Relaxed structures from a DFT study of an adlayer of CH3C on Si-terminated TaSi2(10-12)

They can include metastable forms and reference structures, such as a clean host or a free molecule. Learned potentials proposed many of the starting structures, and made any amorphous part.

A slab (C12H18Si60Ta27), relaxed in rev-vdW-DF2 with the first 45 atoms held:
117
Lattice="14.3049 0 0 -4.6427 10.6756 0 0 0 25" pbc="T T F"
Si 10.787 1.638 6
Si 6.519 2.264 6.038
Si -0.298 5.197 6
Si 9.74 5.822 6.038
Si 2.923 8.755 6
Si -1.344 9.381 6.038
Si 13.721 0.529 6.488
Si 2.636 4.087 6.488
Si 5.857 7.646 6.488
Ta 8.317 0.564 6.88
Si 4.068 1.101 6.86
Ta 11.538 4.123 6.88
Si 7.289 4.66 6.86
Ta 0.454 7.681 6.88
Si 10.509 8.218 6.86
Ta 0.257 3.004 7.31
Ta 3.478 6.563 7.31
Ta 6.698 10.121 7.31
Ta 1.67 0.107 7.74
Ta 4.891 3.665 7.74
Ta 8.112 7.224 7.74
Si 9.069 3.049 7.759
Si -2.015 6.607 7.759
Si 1.205 10.166 7.759
Si 12.182 1.921 8.132
Si 1.098 5.48 8.132
Si 4.319 9.038 8.132
Si 6.761 2.045 8.581
Si 2.493 2.671 8.62
Si 9.981 5.604 8.581
Si 5.714 6.229 8.62
Si -1.103 9.162 8.581
Si 8.935 9.788 8.62
Si 9.695 0.936 9.069
Si -1.389 4.494 9.069
Si 1.831 8.053 9.069
Si 0.042 1.508 9.442
Si 3.263 5.067 9.442
Si 6.483 8.625 9.442
Ta 4.291 0.971 9.461
Ta 7.512 4.53 9.461
Ta 10.733 8.088 9.461
Ta 10.536 3.411 9.891
Ta -0.548 6.97 9.891
Ta 2.672 10.528 9.891
Ta 11.937 0.513 10.325
Si 5.061 3.446 10.314
Ta 0.853 4.072 10.325
Si 8.282 7.004 10.314
Ta 4.073 7.63 10.325
Si -2.802 10.563 10.314
Si 8.159 2.327 10.714
Si 11.38 5.885 10.714
Si 0.296 9.444 10.714
Si 2.729 2.467 11.214
Si 12.793 3.06 11.177
Si 5.95 6.025 11.214
Si 1.709 6.619 11.177
Si 9.171 9.584 11.214
Si 4.93 10.178 11.177
Si 5.614 1.35 11.69
Si 8.834 4.908 11.69
Si -2.25 8.467 11.69
Ta 0.309 1.419 12.053
Si 10.307 1.948 12.104
Ta 3.529 4.977 12.053
Si -0.777 5.507 12.104
Ta 6.75 8.536 12.053
Si 2.444 9.066 12.104
Ta 3.335 0.214 12.476
Ta 6.555 3.773 12.476
Ta 9.776 7.331 12.476
Ta 7.882 0.939 12.87
Ta 11.103 4.497 12.87
Ta 0.019 8.056 12.87
Si 12.275 0.541 12.951
Si 1.191 4.1 12.951
Si 4.412 7.659 12.951
Si 4.07 2.701 13.261
Si 7.29 6.259 13.261
Si -3.793 9.818 13.261
Si 12.886 2.802 13.676
Si 8.976 3.338 13.723
Si 1.802 6.36 13.675
Si -2.108 6.897 13.724
Si 5.023 9.919 13.675
Si 1.113 10.455 13.724
C 0.444 2.734 13.923
C 3.664 6.293 13.923
C 6.886 9.851 13.923
C 7.354 2.587 14.206
C 10.575 6.146 14.206
C -0.509 9.704 14.206
H 2.016 2.122 15.286
C 0.939 2.365 15.316
H 5.235 5.682 15.288
C 4.158 5.924 15.316
H 8.458 9.24 15.287
C 7.381 9.482 15.316
C 6.834 2.615 15.633
C 10.053 6.173 15.632
C -1.03 9.732 15.633
H 0.417 1.474 15.704
H 5.821 2.174 15.669
H 3.635 5.033 15.705
H 9.037 5.739 15.666
H 6.859 8.591 15.704
H -2.045 9.295 15.668
H 3.538 0.082 16.033
H 0.797 3.186 16.04
H 6.755 3.641 16.031
H 4.015 6.745 16.04
H 9.981 7.199 16.034
H 7.238 10.303 16.04
H 7.469 2.028 16.317
H 10.684 5.581 16.315
H -0.397 9.141 16.316

A slab (C12H18Si60Ta27), relaxed in rev-vdW-DF2 with the first 45 atoms held:
117
Lattice="14.3049 0 0 -4.6427 10.6756 0 0 0 25" pbc="T T F"
Si 10.787 1.638 6
Si 6.519 2.264 6.038
Si -0.298 5.197 6
Si 9.74 5.822 6.038
Si 2.923 8.755 6
Si -1.344 9.381 6.038
Si 13.721 0.529 6.488
Si 2.636 4.087 6.488
Si 5.857 7.646 6.488
Ta 8.317 0.564 6.88
Si 4.068 1.101 6.86
Ta 11.538 4.123 6.88
Si 7.289 4.66 6.86
Ta 0.454 7.681 6.88
Si 10.509 8.218 6.86
Ta 0.257 3.004 7.31
Ta 3.478 6.563 7.31
Ta 6.698 10.121 7.31
Ta 1.67 0.107 7.74
Ta 4.891 3.665 7.74
Ta 8.112 7.224 7.74
Si 9.069 3.049 7.759
Si -2.015 6.607 7.759
Si 1.205 10.166 7.759
Si 12.182 1.921 8.132
Si 1.098 5.48 8.132
Si 4.319 9.038 8.132
Si 6.761 2.045 8.581
Si 2.493 2.671 8.62
Si 9.981 5.604 8.581
Si 5.714 6.229 8.62
Si -1.103 9.162 8.581
Si 8.935 9.788 8.62
Si 9.695 0.936 9.069
Si -1.389 4.494 9.069
Si 1.831 8.053 9.069
Si 0.042 1.508 9.442
Si 3.263 5.067 9.442
Si 6.483 8.625 9.442
Ta 4.291 0.971 9.461
Ta 7.512 4.53 9.461
Ta 10.733 8.088 9.461
Ta 10.536 3.411 9.891
Ta -0.548 6.97 9.891
Ta 2.672 10.528 9.891
Ta 11.933 0.514 10.324
Si 5.05 3.449 10.331
Ta 0.853 4.072 10.32
Si 8.277 7.006 10.314
Ta 4.076 7.62 10.319
Si -2.84 10.569 10.299
Si 8.153 2.316 10.721
Si 11.382 5.896 10.714
Si 0.316 9.427 10.68
Si 12.79 3.073 11.171
Si 5.953 6.02 11.222
Si 1.71 6.62 11.184
Si 9.18 9.602 11.227
Si 4.929 10.168 11.181
Si 2.745 2.467 11.284
Si 5.638 1.328 11.66
Si 8.84 4.911 11.682
Si -2.237 8.489 11.694
Ta 6.759 8.535 12.049
Ta 0.298 1.438 12.06
Si 10.305 1.931 12.097
Ta 3.518 4.958 12.068
Si -0.794 5.538 12.105
Si 2.487 9.057 12.129
Ta 3.313 0.195 12.423
Ta 6.571 3.77 12.481
Ta 9.779 7.347 12.462
Ta 0.059 8.073 12.827
Si 12.279 0.531 12.945
Ta 7.879 0.92 12.894
Si 1.148 4.147 12.925
Ta 11.092 4.523 12.872
Si 4.433 7.639 12.936
Si 7.309 6.247 13.26
Si -3.774 9.819 13.282
Si 4.241 2.658 13.369
Si 12.86 2.81 13.649
Si 8.986 3.339 13.708
Si 1.844 6.434 13.684
Si 5.029 9.92 13.687
Si 0.881 10.546 13.724
Si -2.084 7.052 13.765
C 0.403 2.812 13.932
C 3.69 6.298 13.941
C 6.892 9.848 13.925
C 7.373 2.545 14.217
C 10.642 6.186 14.197
C 4.08 1.071 14.336
H 5.261 5.708 15.319
C 4.185 5.951 15.341
H 8.463 9.236 15.291
C 7.386 9.478 15.318
C 0.853 2.616 15.373
H 1.948 2.665 15.452
C 10.113 6.215 15.624
C 6.953 2.646 15.675
H 3.66 5.067 15.743
H 9.097 5.781 15.654
H 6.863 8.585 15.704
H 2.536 0.557 15.807
C 3.614 0.767 15.757
H 0.53 1.639 15.77
H 5.983 2.143 15.806
H 0.442 3.398 16.036
H 6.836 3.69 16.012
H 10.044 7.241 16.026
H 7.239 10.296 16.044
H 4.04 6.782 16.052
H -0.521 10.542 16.144
H 7.674 2.149 16.344
H 10.741 5.621 16.308
H 3.834 1.587 16.462

A slab (C12H18Si60Ta27), relaxed in rev-vdW-DF2 with the first 45 atoms held:
117
Lattice="14.3049 0 0 -4.6427 10.6756 0 0 0 25" pbc="T T F"
Si 10.787 1.638 6
Si 6.519 2.264 6.038
Si -0.298 5.197 6
Si 9.74 5.822 6.038
Si 2.923 8.755 6
Si -1.344 9.381 6.038
Si 13.721 0.529 6.488
Si 2.636 4.087 6.488
Si 5.857 7.646 6.488
Ta 8.317 0.564 6.88
Si 4.068 1.101 6.86
Ta 11.538 4.123 6.88
Si 7.289 4.66 6.86
Ta 0.454 7.681 6.88
Si 10.509 8.218 6.86
Ta 0.257 3.004 7.31
Ta 3.478 6.563 7.31
Ta 6.698 10.121 7.31
Ta 1.67 0.107 7.74
Ta 4.891 3.665 7.74
Ta 8.112 7.224 7.74
Si 9.069 3.049 7.759
Si -2.015 6.607 7.759
Si 1.205 10.166 7.759
Si 12.182 1.921 8.132
Si 1.098 5.48 8.132
Si 4.319 9.038 8.132
Si 6.761 2.045 8.581
Si 2.493 2.671 8.62
Si 9.981 5.604 8.581
Si 5.714 6.229 8.62
Si -1.103 9.162 8.581
Si 8.935 9.788 8.62
Si 9.695 0.936 9.069
Si -1.389 4.494 9.069
Si 1.831 8.053 9.069
Si 0.042 1.508 9.442
Si 3.263 5.067 9.442
Si 6.483 8.625 9.442
Ta 4.291 0.971 9.461
Ta 7.512 4.53 9.461
Ta 10.733 8.088 9.461
Ta 10.536 3.411 9.891
Ta -0.548 6.97 9.891
Ta 2.672 10.528 9.891
Ta 11.946 0.518 10.302
Si 5.053 3.446 10.317
Ta 0.854 4.065 10.325
Si 8.29 7.006 10.345
Ta 4.074 7.623 10.316
Si -2.801 10.561 10.318
Si 8.162 2.324 10.707
Si 11.388 5.875 10.699
Si 0.302 9.446 10.713
Si 4.942 10.158 11.141
Si 2.721 2.462 11.221
Si 12.784 3.046 11.168
Si 5.959 6.025 11.218
Si 1.711 6.619 11.176
Si 9.183 9.582 11.196
Si 5.621 1.339 11.687
Si 8.829 4.904 11.695
Si -2.241 8.443 11.688
Ta 0.288 1.412 12.044
Si 10.324 1.922 12.096
Ta 3.522 4.978 12.053
Si -0.772 5.501 12.101
Ta 6.784 8.512 12.058
Si 2.486 9.08 12.14
Ta 3.336 0.211 12.465
Ta 6.558 3.74 12.483
Ta 9.725 7.346 12.557
Ta 7.9 0.932 12.849
Ta 11.099 4.51 12.858
Si 4.429 7.655 12.931
Ta 0.033 8.064 12.867
Si 12.161 0.417 12.961
Si 1.151 4.068 12.966
Si -3.748 9.833 13.234
Si 4.072 2.695 13.26
Si 7.199 6.107 13.379
Si 5.204 10.056 13.593
Si 12.794 2.704 13.671
Si 9.008 3.302 13.71
Si 1.8 6.347 13.671
Si -2.092 6.927 13.711
Si 1.113 10.487 13.727
C 7.987 7.733 13.822
C 0.372 2.679 13.918
C 3.675 6.299 13.922
C 7.388 2.575 14.216
C -0.476 9.695 14.214
C 10.702 6.078 14.274
C 7.837 8.316 15.216
H 8.243 9.344 15.234
H 1.958 2.083 15.275
C 0.877 2.306 15.307
H 5.199 5.639 15.325
C 4.134 5.928 15.329
H 6.78 8.375 15.534
H -2.046 9.304 15.646
C -1.025 9.729 15.63
H 0.37 1.4 15.683
H 5.881 2.201 15.714
C 6.903 2.616 15.654
H 3.569 5.063 15.718
C 10.253 5.981 15.717
H 9.196 5.662 15.768
H 3.55 0.078 16.033
H 0.717 3.114 16.042
H 4.011 6.762 16.041
H 8.382 7.742 15.979
H 6.86 3.645 16.054
H 7.541 2.014 16.323
H 10.839 5.227 16.266
H 10.345 6.937 16.261
H -0.41 9.129 16.322

A slab (C14H21Si60Ta27), relaxed in rev-vdW-DF2 with the first 45 atoms held:
122
Lattice="14.3049 0 0 -4.6427 10.6756 0 0 0 25" pbc="T T F"
Si 10.787 1.638 6
Si 6.519 2.264 6.038
Si -0.298 5.197 6
Si 9.74 5.822 6.038
Si 2.923 8.755 6
Si -1.344 9.381 6.038
Si 13.721 0.529 6.488
Si 2.636 4.087 6.488
Si 5.857 7.646 6.488
Ta 8.317 0.564 6.88
Si 4.068 1.101 6.86
Ta 11.538 4.123 6.88
Si 7.289 4.66 6.86
Ta 0.454 7.681 6.88
Si 10.509 8.218 6.86
Ta 0.257 3.004 7.31
Ta 3.478 6.563 7.31
Ta 6.698 10.121 7.31
Ta 1.67 0.107 7.74
Ta 4.891 3.665 7.74
Ta 8.112 7.224 7.74
Si 9.069 3.049 7.759
Si -2.015 6.607 7.759
Si 1.205 10.166 7.759
Si 12.182 1.921 8.132
Si 1.098 5.48 8.132
Si 4.319 9.038 8.132
Si 6.761 2.045 8.581
Si 2.493 2.671 8.62
Si 9.981 5.604 8.581
Si 5.714 6.229 8.62
Si -1.103 9.162 8.581
Si 8.935 9.788 8.62
Si 9.695 0.936 9.069
Si -1.389 4.494 9.069
Si 1.831 8.053 9.069
Si 0.042 1.508 9.442
Si 3.263 5.067 9.442
Si 6.483 8.625 9.442
Ta 4.291 0.971 9.461
Ta 7.512 4.53 9.461
Ta 10.733 8.088 9.461
Ta 10.536 3.411 9.891
Ta -0.548 6.97 9.891
Ta 2.672 10.528 9.891
Ta 11.938 0.506 10.331
Si 5.027 3.449 10.293
Ta 0.851 4.074 10.328
Si 8.281 7.019 10.322
Ta 4.082 7.631 10.332
Si -2.809 10.567 10.315
Si 8.2 2.296 10.688
Si 11.387 5.884 10.714
Si 0.297 9.454 10.707
Si 2.733 2.478 11.224
Si 12.797 3.059 11.183
Si 1.706 6.637 11.175
Si 9.171 9.582 11.231
Si 4.94 10.22 11.223
Si 5.967 6.018 11.268
Si 8.876 4.916 11.633
Si 5.615 1.376 11.71
Si -2.238 8.471 11.681
Ta 0.305 1.414 12.056
Si 10.389 1.976 12.1
Ta 3.519 4.991 12.065
Si -0.768 5.49 12.098
Ta 6.743 8.511 12.051
Si 2.425 9.084 12.095
Ta 6.55 3.753 12.4
Ta 3.349 0.222 12.459
Ta 9.801 7.333 12.475
Ta 11.11 4.493 12.878
Si 4.379 7.666 12.926
Ta 0.015 8.083 12.868
Si 12.284 0.505 12.959
Ta 7.959 1.033 12.975
Si 1.205 4.087 12.953
Si 4.086 2.723 13.281
Si -3.766 9.806 13.261
Si 7.433 6.227 13.36
Si 1.768 6.359 13.645
Si 12.898 2.811 13.693
Si -2.1 6.905 13.694
Si 5.042 9.86 13.685
Si 1.135 10.519 13.716
Si 8.782 3.56 13.803
C 0.457 2.728 13.926
C 3.615 6.358 13.944
C 6.869 9.861 13.978
C 10.593 6.108 14.216
C -0.45 9.761 14.225
C 7.265 4.631 14.338
C 8.813 1.773 14.623
H 2.022 2.095 15.289
C 0.949 2.351 15.319
H 8.493 9.177 15.255
C 7.428 9.453 15.336
C 4.021 6.227 15.407
H 5.112 6.303 15.525
C -0.998 9.759 15.64
H 0.415 1.466 15.706
H 10.652 1.883 15.713
C 6.745 4.327 15.738
C 10.186 6.217 15.678
H 6.893 8.577 15.741
H -2.021 9.34 15.651
H 5.65 4.28 15.769
H 3.698 5.264 15.836
H 9.189 5.767 15.815
C 9.578 1.666 15.891
H 0.816 3.173 16.044
H 3.573 7.03 16.02
H 10.123 7.263 16.026
H 3.585 0.102 16.063
H 7.096 3.333 16.065
H 7.348 10.267 16.078
H 9.501 0.646 16.31
H 10.883 5.678 16.34
H -0.385 9.144 16.319
H 7.079 5.061 16.492
H 9.24 2.386 16.657

A slab (C14H21Si60Ta27), relaxed in rev-vdW-DF2 with the first 45 atoms held:
122
Lattice="14.3049 0 0 -4.6427 10.6756 0 0 0 25" pbc="T T F"
Si 10.787 1.638 6
Si 6.519 2.264 6.038
Si -0.298 5.197 6
Si 9.74 5.822 6.038
Si 2.923 8.755 6
Si -1.344 9.381 6.038
Si 13.721 0.529 6.488
Si 2.636 4.087 6.488
Si 5.857 7.646 6.488
Ta 8.317 0.564 6.88
Si 4.068 1.101 6.86
Ta 11.538 4.123 6.88
Si 7.289 4.66 6.86
Ta 0.454 7.681 6.88
Si 10.509 8.218 6.86
Ta 0.257 3.004 7.31
Ta 3.478 6.563 7.31
Ta 6.698 10.121 7.31
Ta 1.67 0.107 7.74
Ta 4.891 3.665 7.74
Ta 8.112 7.224 7.74
Si 9.069 3.049 7.759
Si -2.015 6.607 7.759
Si 1.205 10.166 7.759
Si 12.182 1.921 8.132
Si 1.098 5.48 8.132
Si 4.319 9.038 8.132
Si 6.761 2.045 8.581
Si 2.493 2.671 8.62
Si 9.981 5.604 8.581
Si 5.714 6.229 8.62
Si -1.103 9.162 8.581
Si 8.935 9.788 8.62
Si 9.695 0.936 9.069
Si -1.389 4.494 9.069
Si 1.831 8.053 9.069
Si 0.042 1.508 9.442
Si 3.263 5.067 9.442
Si 6.483 8.625 9.442
Ta 4.291 0.971 9.461
Ta 7.512 4.53 9.461
Ta 10.733 8.088 9.461
Ta 10.536 3.411 9.891
Ta -0.548 6.97 9.891
Ta 2.672 10.528 9.891
Ta 11.948 0.498 10.338
Si 5.008 3.447 10.276
Ta 0.854 4.077 10.322
Si 8.275 7.037 10.319
Ta 4.069 7.634 10.32
Si -2.796 10.561 10.311
Si 8.183 2.318 10.693
Si 11.389 5.883 10.724
Si 0.306 9.457 10.716
Si 2.744 2.485 11.222
Si 12.812 3.035 11.161
Si 5.954 6.05 11.249
Si 1.702 6.636 11.171
Si 9.194 9.581 11.215
Si 4.928 10.206 11.216
Si 8.864 4.943 11.626
Si 5.636 1.379 11.702
Si -2.237 8.468 11.684
Ta 0.349 1.406 12.041
Si 10.396 1.874 12.093
Ta 3.519 5.003 12.063
Si -0.786 5.498 12.099
Ta 6.741 8.517 12.055
Si 2.438 9.118 12.115
Ta 6.477 3.788 12.333
Ta 3.346 0.228 12.464
Ta 9.795 7.336 12.464
Ta 7.967 0.992 12.866
Si 1.203 4.104 12.944
Ta 11.103 4.458 12.869
Si 4.359 7.688 12.917
Ta 0.01 8.096 12.879
Si 12.388 0.45 12.976
Si 4.107 2.705 13.279
Si 7.409 6.27 13.348
Si -3.786 9.802 13.276
Si 8.571 3.696 13.64
Si 12.946 2.768 13.657
Si 1.762 6.367 13.653
Si -2.116 6.888 13.7
Si 5.06 9.883 13.697
Si 1.165 10.617 13.76
C 9.769 2.337 13.868
C 0.496 2.716 13.906
C 3.615 6.361 13.931
C 6.908 9.816 13.964
C 10.572 6.065 14.203
C -0.416 9.763 14.204
C 7.261 4.734 14.406
H 11.222 1.469 15.268
C 10.258 2.003 15.275
H 2.055 2.103 15.282
C 0.979 2.352 15.304
H 8.483 9.083 15.273
C 7.422 9.381 15.331
C 4.035 6.217 15.387
H 5.127 6.299 15.491
C -0.943 9.802 15.632
H 0.449 1.464 15.692
C 10.165 6.173 15.666
H 6.858 8.51 15.711
H -1.954 9.359 15.666
H 9.526 1.372 15.805
H 5.678 4.171 15.809
C 6.748 4.419 15.805
H 3.728 5.245 15.807
H 9.154 5.756 15.802
H 10.407 2.919 15.87
H 3.622 0.155 16.024
H 0.837 3.176 16.025
H 3.59 7.007 16.017
H 10.136 7.219 16.019
H 7.342 10.183 16.088
H 7.272 3.544 16.225
H 10.848 5.613 16.327
H -0.308 9.219 16.32
H 6.903 5.254 16.509

A slab (C14H21Si60Ta27), relaxed in rev-vdW-DF2 with the first 45 atoms held:
122
Lattice="14.3049 0 0 -4.6427 10.6756 0 0 0 25" pbc="T T F"
Si 10.787 1.638 6
Si 6.519 2.264 6.038
Si -0.298 5.197 6
Si 9.74 5.822 6.038
Si 2.923 8.755 6
Si -1.344 9.381 6.038
Si 13.721 0.529 6.488
Si 2.636 4.087 6.488
Si 5.857 7.646 6.488
Ta 8.317 0.564 6.88
Si 4.068 1.101 6.86
Ta 11.538 4.123 6.88
Si 7.289 4.66 6.86
Ta 0.454 7.681 6.88
Si 10.509 8.218 6.86
Ta 0.257 3.004 7.31
Ta 3.478 6.563 7.31
Ta 6.698 10.121 7.31
Ta 1.67 0.107 7.74
Ta 4.891 3.665 7.74
Ta 8.112 7.224 7.74
Si 9.069 3.049 7.759
Si -2.015 6.607 7.759
Si 1.205 10.166 7.759
Si 12.182 1.921 8.132
Si 1.098 5.48 8.132
Si 4.319 9.038 8.132
Si 6.761 2.045 8.581
Si 2.493 2.671 8.62
Si 9.981 5.604 8.581
Si 5.714 6.229 8.62
Si -1.103 9.162 8.581
Si 8.935 9.788 8.62
Si 9.695 0.936 9.069
Si -1.389 4.494 9.069
Si 1.831 8.053 9.069
Si 0.042 1.508 9.442
Si 3.263 5.067 9.442
Si 6.483 8.625 9.442
Ta 4.291 0.971 9.461
Ta 7.512 4.53 9.461
Ta 10.733 8.088 9.461
Ta 10.536 3.411 9.891
Ta -0.548 6.97 9.891
Ta 2.672 10.528 9.891
Ta 11.938 0.506 10.331
Si 5.027 3.449 10.292
Ta 0.851 4.074 10.328
Si 8.281 7.019 10.322
Ta 4.082 7.631 10.332
Si -2.809 10.567 10.315
Si 8.2 2.296 10.688
Si 11.387 5.884 10.713
Si 0.297 9.454 10.707
Si 2.733 2.478 11.224
Si 12.797 3.059 11.183
Si 1.706 6.637 11.175
Si 9.171 9.582 11.231
Si 4.94 10.22 11.223
Si 5.967 6.018 11.268
Si 8.876 4.916 11.633
Si 5.615 1.375 11.71
Si -2.238 8.471 11.681
Ta 0.304 1.414 12.056
Si 10.389 1.976 12.101
Ta 3.519 4.991 12.065
Si -0.768 5.49 12.099
Ta 6.743 8.511 12.051
Si 2.426 9.084 12.095
Ta 6.55 3.753 12.398
Ta 3.349 0.222 12.459
Ta 9.801 7.333 12.475
Ta 11.11 4.494 12.879
Si 4.379 7.665 12.926
Ta 0.015 8.083 12.867
Si 12.284 0.506 12.959
Ta 7.959 1.033 12.974
Si 1.205 4.087 12.954
Si 4.086 2.723 13.281
Si -3.766 9.806 13.26
Si 7.433 6.227 13.36
Si 1.768 6.359 13.645
Si 12.897 2.811 13.693
Si -2.1 6.905 13.694
Si 5.042 9.859 13.685
Si 1.135 10.519 13.715
Si 8.781 3.56 13.802
C 0.456 2.727 13.926
C 3.615 6.358 13.944
C 6.869 9.861 13.978
C 10.591 6.109 14.216
C -0.449 9.761 14.225
C 7.265 4.631 14.337
C 8.814 1.774 14.621
H 2.02 2.092 15.291
C 0.947 2.351 15.319
H 8.496 9.186 15.257
C 7.428 9.454 15.336
C 4.018 6.227 15.408
H 5.109 6.303 15.528
C -0.996 9.759 15.64
H 0.411 1.467 15.707
H 10.652 1.888 15.714
C 6.742 4.324 15.736
C 10.181 6.223 15.677
H 6.899 8.572 15.738
H -2.019 9.339 15.652
H 5.646 4.284 15.766
H 3.696 5.263 15.836
H 9.195 5.751 15.818
C 9.579 1.665 15.889
H 0.815 3.173 16.044
H 3.57 7.03 16.02
H 10.095 7.271 16.014
H 3.587 0.102 16.063
H 7.087 3.328 16.059
H 7.34 10.265 16.079
H 9.506 0.643 16.303
H 10.891 5.706 16.344
H -0.382 9.144 16.319
H 7.078 5.054 16.493
H 9.235 2.38 16.657

A slab (C20H30Si60Ta27), relaxed in rev-vdW-DF2 with the first 45 atoms held:
137
Lattice="14.3049 0 0 -4.6427 10.6756 0 0 0 25" pbc="T T F"
Si 10.787 1.638 6
Si 6.519 2.264 6.038
Si -0.298 5.197 6
Si 9.74 5.822 6.038
Si 2.923 8.755 6
Si -1.344 9.381 6.038
Si 13.721 0.529 6.488
Si 2.636 4.087 6.488
Si 5.857 7.646 6.488
Ta 8.317 0.564 6.88
Si 4.068 1.101 6.86
Ta 11.538 4.123 6.88
Si 7.289 4.66 6.86
Ta 0.454 7.681 6.88
Si 10.509 8.218 6.86
Ta 0.257 3.004 7.31
Ta 3.478 6.563 7.31
Ta 6.698 10.121 7.31
Ta 1.67 0.107 7.74
Ta 4.891 3.665 7.74
Ta 8.112 7.224 7.74
Si 9.069 3.049 7.759
Si -2.015 6.607 7.759
Si 1.205 10.166 7.759
Si 12.182 1.921 8.132
Si 1.098 5.48 8.132
Si 4.319 9.038 8.132
Si 6.761 2.045 8.581
Si 2.493 2.671 8.62
Si 9.981 5.604 8.581
Si 5.714 6.229 8.62
Si -1.103 9.162 8.581
Si 8.935 9.788 8.62
Si 9.695 0.936 9.069
Si -1.389 4.494 9.069
Si 1.831 8.053 9.069
Si 0.042 1.508 9.442
Si 3.263 5.067 9.442
Si 6.483 8.625 9.442
Ta 4.291 0.971 9.461
Ta 7.512 4.53 9.461
Ta 10.733 8.088 9.461
Ta 10.536 3.411 9.891
Ta -0.548 6.97 9.891
Ta 2.672 10.528 9.891
Ta 11.952 0.507 10.349
Si 5.04 3.481 10.32
Ta 0.845 4.067 10.312
Si 8.251 7.006 10.302
Si -2.81 10.57 10.311
Ta 4.074 7.631 10.351
Si 8.195 2.32 10.695
Si 11.417 5.854 10.673
Si 0.298 9.468 10.732
Si 4.943 10.179 11.117
Si 2.723 2.458 11.204
Si 12.817 3.092 11.213
Si 1.691 6.629 11.167
Si 5.955 6.01 11.265
Si 9.199 9.574 11.273
Si 5.67 1.397 11.631
Si -2.208 8.484 11.617
Si 8.876 4.92 11.66
Ta 0.322 1.393 12.048
Ta 3.474 4.985 12.004
Ta 6.738 8.503 12.033
Si 10.394 1.988 12.074
Si -0.74 5.509 12.076
Si 2.461 9.05 12.191
Ta 3.347 0.218 12.396
Ta 9.801 7.341 12.421
Ta 6.539 3.785 12.523
Si 1.175 4.09 12.945
Ta 11.173 4.54 12.948
Ta -0.016 8.066 12.869
Si 12.35 0.479 12.967
Ta 7.971 1.054 12.95
Si 4.443 7.687 13.009
Si 4.097 2.876 13.276
Si 7.491 6.269 13.319
Si -3.571 9.791 13.335
Si 5.156 10.077 13.477
Si 1.793 6.401 13.649
Si 12.921 2.753 13.673
Si 8.814 3.553 13.809
Si -2.282 7.003 13.795
Si 5.57 0.579 13.906
C 3.64 6.292 13.892
C 3.476 9.402 13.856
C 0.448 2.75 13.967
C 6.868 9.889 13.998
C -0.116 9.752 14.155
C 10.501 8.202 14.323
C 7.41 4.747 14.408
C 8.828 1.783 14.631
C 4.901 2.135 14.696
C 11.84 5.265 14.69
H 5.003 5.185 15.14
C 4.054 5.724 15.242
H 2.067 2.074 15.255
C 1.003 2.355 15.329
H 2.036 8.616 15.299
C 2.995 9.157 15.28
H 7.977 8.648 15.362
C 7.203 9.419 15.402
H 3.307 4.997 15.609
C -0.67 9.661 15.591
H 0.464 1.483 15.741
H 10.7 1.879 15.668
H -1.256 8.743 15.744
C 10.242 8.097 15.824
H 3.723 8.555 15.848
H 2.859 10.107 15.82
H -1.328 10.511 15.846
C 9.636 1.63 15.871
C 7.31 4.784 15.928
H 6.329 8.966 15.9
C -1.875 5.124 16.048
H -0.801 5.394 16.048
H 4.171 6.492 16.028
H 7.562 10.241 16.047
H 0.925 3.175 16.065
H 9.622 7.217 16.07
C 4.89 2.375 16.173
H 9.739 8.992 16.219
H 9.604 0.599 16.268
H 7.128 3.782 16.348
H 6.517 5.449 16.303
H 0.147 9.649 16.335
H 4.748 3.429 16.446
H 12.338 4.081 16.407
H 8.258 5.149 16.364
H -3.127 8.005 16.401
H 4.067 1.807 16.644
H 5.821 2.013 16.644
H 9.308 2.317 16.67
H -2.365 5.779 16.789
